Relaxed point defects in Si3N4 (P31c)

Each is one defect in a periodic cell, named by the atoms that it adds and removes. Nearby atoms may have rearranged, and its site needn't be the most stable one. Unless it was free, the lattice is the bulk crystal's, which may come from another functional.

Sc in place of one Si atom (N48ScSi35, charge -1), loosely relaxed in r2SCAN:
84
Lattice="3.8762 -6.7138 5.6191 -7.7524 0 5.6191 -3.8762 -6.7138 -5.6191" pbc="T T T"
N -3.86 -6.749 -3.969
N -2.677 -8.888 -2.586
N -6.347 -6.706 -2.568
N -2.582 -4.609 -2.586
N -5.051 -9.336 -1.293
N -1.024 -6.363 -1.264
N -1.153 -2.639 -1.268
Si -3.587 -8.397 -1.165
N -3.895 -6.678 -1.194
N -8.799 -6.378 -1.247
Si -2.56 -5.58 -1.154
N -5.65 -4.391 -1.179
Si -5.524 -6.117 -1.149
Sc -1.282 -10.081 -0.06
Si -6.179 -9.594 0
Si -7.977 -7.252 0.011
Si -0.187 -7.201 0.002
Si -5.242 -3.255 0.035
Si -2.313 -2.889 0.007
N -2.769 -8.735 0.245
N -6.334 -6.735 0.238
N -2.683 -4.572 0.231
N -5.59 -9.023 1.549
N -1.054 -7.012 1.515
N -1.693 -2.314 1.535
Si -2.589 -7.822 1.636
N -8.778 -7.029 1.551
N -5.025 -4.062 1.556
Si 0.304 -11.754 1.704
Si -10.305 -7.864 1.656
Si -5.515 -7.287 1.665
N -3.903 -6.683 1.689
Si -3.574 -5.001 1.659
Si -1.63 -0.572 1.654
N -1.15 -10.944 1.771
N -0.036 -4.515 2.44
N -3.882 -11.185 2.51
N -7.735 -4.477 2.485
Si 1.539 -3.871 2.725
Si -4.104 -12.864 2.832
Si -5.229 -10.158 2.816
Si -7.973 -6.159 2.826
Si -0.241 -6.206 2.804
Si -6.175 -3.815 2.807
Si -1.355 -3.454 2.802
Si -9.082 -3.441 2.803
Si -2.316 -10.533 2.882
N -6.515 -11.312 3.03
N -2.659 -8.829 3.044
N 1.337 -6.888 3.024
N -2.644 -4.594 3.042
N -6.543 -2.134 3.034
N -6.331 -6.685 3.052
N 2.193 -4.625 4.065
N -4.979 -9.37 4.349
N -5.546 -4.382 4.322
N -1.032 -6.399 4.357
Si 2.217 -6.258 4.376
Si -6.484 -12.302 4.458
Si -3.548 -8.407 4.462
N -3.878 -6.707 4.479
Si -5.502 -6.111 4.468
Si -2.561 -5.584 4.463
Si -7.432 -1.725 4.463
N -7.563 -8.77 5.184
N -0.01 -8.949 5.319
N -3.868 -2.216 5.283
Si -6.155 -9.576 5.603
Si -0.228 -7.26 5.634
Si -5.208 -3.256 5.585
N -6.661 -11.254 5.826
N 1.423 -6.753 5.835
N -2.668 -4.568 5.844
N -6.495 -2.123 5.837
N -2.626 -8.793 5.861
N -6.313 -6.6 5.894
N -5.505 -9.041 7.128
N -5.032 -4.067 7.093
N -1.032 -7.006 7.172
Si -2.569 -7.813 7.283
Si -5.516 -7.306 7.251
N -3.89 -6.696 7.292
Si -3.582 -4.992 7.268
N -3.881 -6.761 10.075

Sc in place of one Si atom (N48ScSi35, charge +1), loosely relaxed in r2SCAN:
84
Lattice="3.8762 -6.7138 5.6191 -7.7524 0 5.6191 -3.8762 -6.7138 -5.6191" pbc="T T T"
N -3.859 -6.675 -4.006
N -2.659 -8.837 -2.641
N -6.339 -6.692 -2.573
N -2.663 -4.536 -2.608
N -1.735 -11.225 -1.405
N -1.166 -6.448 -1.324
N -8.779 -6.348 -1.261
N -4.888 -9.41 -1.211
Si -3.5 -8.325 -1.231
N -3.923 -6.666 -1.196
Si -2.63 -5.528 -1.206
N -5.606 -4.389 -1.156
N -1.145 -2.613 -1.248
Si -5.54 -6.122 -1.143
Si -6.16 -9.595 -0.003
Si -0.884 -7.561 -0.048
Si -7.98 -7.258 -0.004
Si -2.285 -2.882 0.023
N -2.412 -8.577 0.128
Si -5.205 -3.247 0.075
N -6.337 -6.752 0.223
N -2.69 -4.559 0.218
Sc -2.747 -10.835 0.298
N -5.488 -9.029 1.515
N -8.778 -7.01 1.518
N -1.671 -2.274 1.548
Si 0.266 -11.655 1.619
Si -10.308 -7.81 1.607
Si -5.52 -7.285 1.641
N -1.108 -6.964 1.559
N -5.026 -4.077 1.585
N -1.234 -10.878 1.661
Si -2.598 -7.785 1.721
N -3.91 -6.684 1.673
Si -3.558 -4.989 1.662
Si -1.61 -0.533 1.651
N -3.824 -11.171 2.416
N 0.021 -4.48 2.411
N -7.745 -4.518 2.572
Si -4.097 -12.874 2.825
Si -5.202 -10.151 2.811
Si -7.99 -6.203 2.836
Si -0.199 -6.162 2.764
Si -6.181 -3.848 2.849
Si 1.591 -3.822 2.758
Si -1.298 -3.44 2.794
Si -2.243 -10.514 2.949
Si -9.072 -3.463 2.851
N -6.485 -11.294 3.008
N 1.394 -6.817 2.984
N -6.348 -6.734 3.023
N -2.608 -4.563 3.033
N -6.521 -2.149 3.04
N -2.644 -8.836 3.053
N -4.915 -9.413 4.348
N -0.979 -6.347 4.345
Si 2.267 -6.197 4.345
N -3.843 -6.705 4.443
Si -5.506 -6.204 4.426
Si -2.538 -5.569 4.443
N -5.573 -4.458 4.379
Si -6.459 -12.255 4.453
Si -3.521 -8.403 4.481
Si -7.415 -1.709 4.454
N 0.023 -8.93 5.337
N -3.85 -2.235 5.276
N -7.118 -8.25 5.368
Si -6.044 -9.579 5.649
Si -0.227 -7.252 5.623
Si -5.204 -3.281 5.6
N -6.275 -7.054 5.746
N -6.626 -11.185 5.796
N 1.407 -6.611 5.845
N -2.625 -4.571 5.841
N -6.47 -2.106 5.819
N -2.589 -8.787 5.859
N -5.009 -4.095 7.118
N -5.401 -9.092 7.175
N -1.023 -6.989 7.161
Si -2.547 -7.825 7.289
Si -5.471 -7.382 7.265
N -3.872 -6.705 7.27
Si -3.547 -5.009 7.251
N -3.853 -6.725 10.056

Sc in place of one Si atom (N48ScSi35, atomic moments summing to 0.7 μB), loosely relaxed in r2SCAN:
84
Lattice="3.8762 -6.7138 5.6191 -7.7524 0 5.6191 -3.8762 -6.7138 -5.6191" pbc="T T T"
N -3.879 -6.726 -3.938
N -2.646 -8.847 -2.616
N -6.322 -6.704 -2.586
N -2.626 -4.623 -2.583
N -1.597 -11.141 -1.314
N -5.082 -9.301 -1.317
N -8.797 -6.424 -1.293
N -1.026 -6.401 -1.271
N -1.168 -2.619 -1.278
Si -3.556 -8.484 -1.196
N -5.522 -4.464 -1.232
N -3.862 -6.758 -1.081
Si -5.511 -6.174 -1.141
Si -2.551 -5.594 -1.14
Si -1.339 -10.026 -0.013
Si -6.184 -9.602 -0.018
Si -8.02 -7.285 -0.016
Si -0.155 -7.249 -0.018
Si -5.248 -3.237 -0.027
Si -2.326 -2.875 -0.019
N -2.689 -9.035 0.107
N -6.392 -6.758 0.201
N -2.699 -4.556 0.216
N -1.153 -10.832 1.545
N -5.551 -9.025 1.526
N -8.804 -7.007 1.518
N -0.823 -6.889 1.48
N -5.046 -3.942 1.548
N -1.701 -2.312 1.513
Si -10.313 -7.846 1.633
Si -5.627 -7.289 1.64
N -4.124 -6.502 1.646
Si -3.624 -4.882 1.647
Si -1.638 -0.583 1.64
Si 0.315 -11.734 1.651
Sc -2.569 -7.821 1.69
N -3.873 -11.215 2.51
N -7.76 -4.466 2.493
N 0.033 -4.432 2.534
Si -4.094 -12.892 2.81
Si -5.214 -10.163 2.814
Si -8.015 -6.148 2.808
Si -0.142 -6.126 2.794
Si -6.201 -3.787 2.808
Si 1.614 -3.817 2.813
Si -9.115 -3.441 2.812
Si -1.346 -3.434 2.789
Si -2.286 -10.606 2.858
N -6.501 -11.318 3.016
N -6.398 -6.721 3.046
N 1.481 -6.681 3.024
N -2.629 -4.587 3.011
N -6.556 -2.115 3.055
N -2.608 -9.006 3.257
N -0.993 -6.382 4.319
N -5.56 -4.407 4.316
Si -6.435 -12.301 4.447
N -5.066 -9.344 4.351
N -3.849 -6.736 4.355
Si -5.494 -6.138 4.404
Si 2.279 -6.137 4.448
Si -2.526 -5.588 4.421
Si -3.578 -8.477 4.506
Si -7.449 -1.708 4.465
N -7.756 -8.954 5.311
N -0.012 -8.929 5.263
N -3.891 -2.253 5.306
Si -6.199 -9.61 5.628
Si -0.21 -7.248 5.601
Si -5.235 -3.291 5.609
N -6.543 -11.304 5.843
N -6.241 -6.77 5.788
N 1.435 -6.728 5.829
N -2.66 -4.586 5.815
N -6.513 -2.13 5.836
N -2.665 -8.829 5.897
N -1.01 -7.03 7.144
N -5.023 -4.102 7.135
N -5.573 -9.034 7.157
Si -5.486 -7.301 7.249
N -3.854 -6.711 7.239
Si -3.55 -5.009 7.247
Si -2.54 -7.833 7.287
N -3.857 -6.725 10.097

Sc in place of one Si atom (N48ScSi35, charge -2, atomic moments summing to 0.5 μB), loosely relaxed in r2SCAN:
84
Lattice="3.8762 -6.7138 5.6191 -7.7524 0 5.6191 -3.8762 -6.7138 -5.6191" pbc="T T T"
N -3.882 -6.75 -3.971
N -2.716 -8.875 -2.626
N -6.353 -6.712 -2.555
N -2.573 -4.651 -2.611
N -5.049 -9.344 -1.294
N -1.022 -6.373 -1.251
N -1.16 -2.652 -1.27
Si -3.568 -8.419 -1.158
N -3.896 -6.691 -1.185
N -8.793 -6.371 -1.246
Si -2.562 -5.591 -1.166
Si -5.524 -6.121 -1.14
N -5.694 -4.4 -1.132
Sc -1.224 -10.237 -0.053
Si -6.176 -9.591 -0.001
Si -7.976 -7.245 0.011
Si -0.193 -7.235 0.014
Si -2.325 -2.89 0.001
Si -5.259 -3.254 0.05
N -2.749 -8.775 0.243
N -6.333 -6.741 0.249
N -2.693 -4.576 0.222
N -8.781 -7.032 1.549
N -1.048 -7.03 1.532
N -1.716 -2.313 1.533
N -5.598 -9.023 1.553
Si -10.323 -7.846 1.637
Si -2.582 -7.85 1.624
N -5.027 -4.066 1.563
Si 0.258 -11.753 1.665
Si -5.514 -7.289 1.674
N -3.898 -6.693 1.686
Si -3.575 -5.009 1.655
Si -1.649 -0.568 1.655
N -1.095 -10.835 1.907
N -0.065 -4.516 2.396
N -3.876 -11.175 2.522
N -7.74 -4.481 2.481
Si 1.504 -3.841 2.651
Si -4.103 -12.855 2.834
Si -5.228 -10.153 2.824
Si -7.985 -6.162 2.832
Si -0.22 -6.21 2.815
Si -6.186 -3.818 2.802
Si -9.101 -3.457 2.799
Si -1.366 -3.454 2.796
Si -2.317 -10.506 2.927
N -6.513 -11.307 3.028
N -2.66 -4.588 3.043
N -6.549 -2.138 3.026
N -2.682 -8.81 3.063
N 1.356 -6.864 3.085
N -6.335 -6.682 3.059
N 2.181 -4.573 3.946
N -5.558 -4.378 4.314
N -4.981 -9.357 4.353
N -1.043 -6.393 4.358
Si -7.447 -1.717 4.449
Si -6.48 -12.294 4.467
Si -3.562 -8.388 4.471
N -3.89 -6.69 4.489
Si -5.517 -6.106 4.487
Si 2.262 -6.136 4.474
Si -2.568 -5.576 4.463
N -7.563 -8.787 5.176
N -0.027 -8.955 5.318
N -3.862 -2.205 5.262
Si -6.154 -9.566 5.614
Si -0.241 -7.262 5.634
Si -5.207 -3.236 5.555
N -6.606 -11.244 5.836
N -2.67 -4.562 5.846
N -6.497 -2.111 5.817
N -2.636 -8.781 5.868
N 1.388 -6.75 5.858
N -6.324 -6.601 5.914
N -5.037 -4.048 7.048
N -5.511 -9.028 7.146
N -1.043 -6.999 7.177
Si -2.581 -7.799 7.289
Si -5.532 -7.289 7.297
N -3.9 -6.683 7.294
Si -3.597 -4.978 7.272
N -3.862 -6.759 10.056
